Relaxed crystal structures

Sr2OI2 (Ibam), relaxed in PBE:
{"group": "Ibam", "cell": {"a": 7.744, "b": 13.028, "c": 6.527}, "sites": [["Sr", "8j", 0.1696, 0.0882, 0], ["O", "4a", 0, 0, 0.25], ["I", "8j", 0.1464, 0.3504, 0]]}

PrOI (P4/nmm), relaxed in PBE:
{"group": "P4/nmm", "origin": 2, "cell": {"a": 4.128, "c": 10.405}, "sites": [["Pr", "2c", 0.25, 0.25, 0.114], ["O", "2a", 0.75, 0.25, 0], ["I", "2c", 0.25, 0.25, 0.7008]]}

AlOI (Pca21), relaxed in PBE:
{"group": "Pca2_1", "cell": {"a": 5.839, "b": 10.053, "c": 5.119}, "sites": [["Al", "4a", 0.402, 0.074, 0.2815], ["O", "4a", 0.3697, 0.0252, 0.6239], ["I", "4a", 0.501, 0.3089, 0.1945]]}

Pr3O3I2Cl (C2/m), relaxed in PBE:
{"group": "C2/m", "cell": {"a": 17.292, "b": 5.762, "c": 10.393, "beta": 90.07}, "sites": [["Pr", "4i", 0.0843, 0, 0.1147], ["Pr", "4i", 0.4186, 0, 0.1178], ["Pr", "4i", 0.7472, 0, 0.1166], ["O", "4g", 0, 0.2481, 0], ["O", "8j", 0.167, 0.2491, -0.0055], ["Cl", "4i", 0.585, 0, 0.2502], ["I", "4i", 0.2453, 0, 0.3065], ["I", "4i", 0.9223, 0, 0.3073]]}

YOI (P4/nmm), relaxed in PBE:
{"group": "P4/nmm", "origin": 2, "cell": {"a": 3.946, "c": 10.365}, "sites": [["Y", "2c", 0.25, 0.25, 0.105], ["O", "2a", 0.75, 0.25, 0], ["I", "2c", 0.25, 0.25, 0.7086]]}

Ba3SiO4I2 (C2/c), relaxed in PBE:
{"group": "C2/c", "cell": {"a": 17.397, "b": 6.762, "c": 9.555, "beta": 105.99}, "sites": [["Ba", "4e", 0, 0.5438, 0.25], ["Ba", "8f", 0.1333, 0.0014, 0.067], ["Si", "4e", 0, 0.0485, 0.25], ["O", "8f", 0.0002, 0.1902, 0.1092], ["O", "8f", 0.079, -0.0993, 0.2897], ["I", "8f", 0.3126, 0.0022, 0.4067]]}

BaI2 (Pnma), no spin, relaxed in PBE:
{"group": "Pnma", "cell": {"a": 8.971, "b": 5.428, "c": 10.839}, "sites": [["Ba", "4c", 0.2436, 0.25, 0.1094], ["I", "4c", 0.1415, 0.25, 0.4235], ["I", "4c", 0.0181, 0.25, 0.837]]}

Sr3SiO4I2 (C2/c), relaxed in PBE:
{"group": "C2/c", "cell": {"a": 17.173, "b": 6.358, "c": 8.895, "beta": 105.13}, "sites": [["Sr", "4e", 0, 0.5639, 0.25], ["Sr", "8f", 0.1321, 0.0019, 0.067], ["Si", "4e", 0, 0.0684, 0.25], ["O", "8f", 0.0005, 0.2168, 0.0985], ["O", "8f", 0.0792, -0.0905, 0.2903], ["I", "8f", 0.3058, 0.0025, 0.4038]]}

Ba3SiO4I2 (P-1), relaxed in PBE:
{"group": "P-1", "cell": {"a": 9.324, "b": 8.668, "c": 8.634, "alpha": 101.48, "beta": 112.65, "gamma": 58.28}, "sites": [["Ba", "1g", 0, 0.5, 0.5], ["Ba", "1e", 0.5, 0.5, 0], ["Ba", "2i", 0.1226, 0.1435, 0.0044], ["Ba", "2i", 0.2693, -0.1381, 0.5141], ["Si", "2i", -0.0876, 0.186, 0.2535], ["O", "2i", -0.1135, 0.362, 0.1791], ["O", "2i", -0.0217, 0.1921, 0.4616], ["O", "2i", -0.2741, 0.1759, 0.1775], ["O", "2i", 0.0711, -0.0038, 0.1996], ["I", "2i", 0.5579, 0.8399, 0.2805], ["I", "2i", 0.2725, 0.469, 0.2578]]}

Sm3O3I2Cl (Cmme), relaxed in PBE:
{"group": "Cmme", "cell": {"a": 5.622, "b": 16.877, "c": 10.346}, "sites": [["Sm", "4g", 0, 0.25, 0.1124], ["Sm", "8m", 0, 0.0844, 0.887], ["O", "4a", 0.25, 0, 0], ["O", "8j", 0.25, 0.166, 0], ["I", "8m", 0, 0.0884, 0.3036], ["Cl", "4g", 0, 0.25, 0.7501]]}
